Relaxed point defects in MoTe6O6F30 (P-1)

Each is one defect in a periodic cell, named by the atoms that it adds and removes. Nearby atoms may have rearranged, and its site needn't be the most stable one. Unless it was free, the lattice is the bulk crystal's, which may come from another functional.

I in place of one Te atom (F60IMo2O12Te11, charge -1), loosely relaxed in HSE06:
86
Lattice="-4.9583 2.9086 7.5256 2.8087 -5.8975 7.3847 9.7891 8.6289 -0.0599" pbc="T T T"
F 5.03 5.37 1.079
F 7.35 6.706 1.625
O 9.491 8.271 1.695
F 2.311 1.539 2.48
Te 8.232 7.672 2.917
F -0.021 2.537 3.082
F 4.677 2.855 3.083
F 2.031 3.843 3.34
F 6.761 4.332 3.29
F 9.226 6.19 3.337
F 4.469 5.266 3.983
F 6.961 7.095 4.109
F 1.942 -1.002 4.262
F -0.743 -0.05 4.345
Te 5.45 3.794 4.444
F 3.985 0.523 4.526
F -2.255 2.342 4.716
F 6.446 2.31 4.858
F 1.589 1.406 5.111
F 8.855 3.825 5.291
F 0.157 3.87 5.483
F 1.188 -3.333 5.615
Te 2.624 -0.012 5.633
O 4.119 3.246 5.653
F 6.271 4.739 5.782
F 2.179 5.448 5.764
F 4.497 7.132 6.069
F 3.636 -1.444 6.171
F 8.728 6.147 6.358
F 2.166 8.106 6.632
F 7.035 8.565 6.594
F 1.282 -0.584 6.734
F 6.031 -0.077 6.684
Te 9.705 4.632 6.706
F 8.042 1.509 6.891
Te 0.884 4.789 6.881
O 4.3 9.636 6.932
O 3.337 1.068 6.996
F -0.735 1.518 7.01
O 10.672 3.075 7.017
O 3.103 -4.274 7.347
O 2.012 3.338 7.271
Mo 3.81 2.821 7.465
O 5.607 2.318 7.65
O -3.157 2.362 7.673
F 8.351 4.096 7.823
O 4.272 4.579 7.923
F -0.43 4.149 7.978
Te -2.097 0.896 8.073
Te 6.773 0.896 8.052
F 0.715 -3.098 8.165
F 6.35 6.191 8.171
F 1.588 5.728 8.291
F 5.728 -2.238 8.451
F -1.051 -0.548 8.499
F 4.007 7.073 8.811
F 3.283 -1.196 9.017
F 6.398 8.836 9.121
F 5.516 0.287 9.237
F 1.352 0.914 9.186
I 4.135 -2.867 9.257
O 3.495 2.403 9.273
Te 5.019 5.631 9.291
F 7.541 1.865 9.393
F -1.356 1.791 9.496
F 6.047 4.193 9.776
F 9.979 3.23 9.949
F 1.168 3.349 10.074
F 8.504 5.677 10.258
F 3.668 5.092 10.408
Te 2.177 1.878 10.509
F 0.724 -1.428 10.701
F 5.751 6.585 10.664
F 3.175 0.44 11.023
F -1.584 -0.64 11.457
F 5.626 1.774 11.597
F 0.864 1.345 11.666
Te -0.571 -2.135 11.796
F 7.735 3.159 11.783
F 2.953 2.845 11.852
F 5.369 4.174 12.372
O 7.933 5.714 12.811
Te 6.385 2.752 12.963
F 0.238 -1.224 13.189
F 2.645 0.333 13.857
Mo 7.616 5.632 14.736
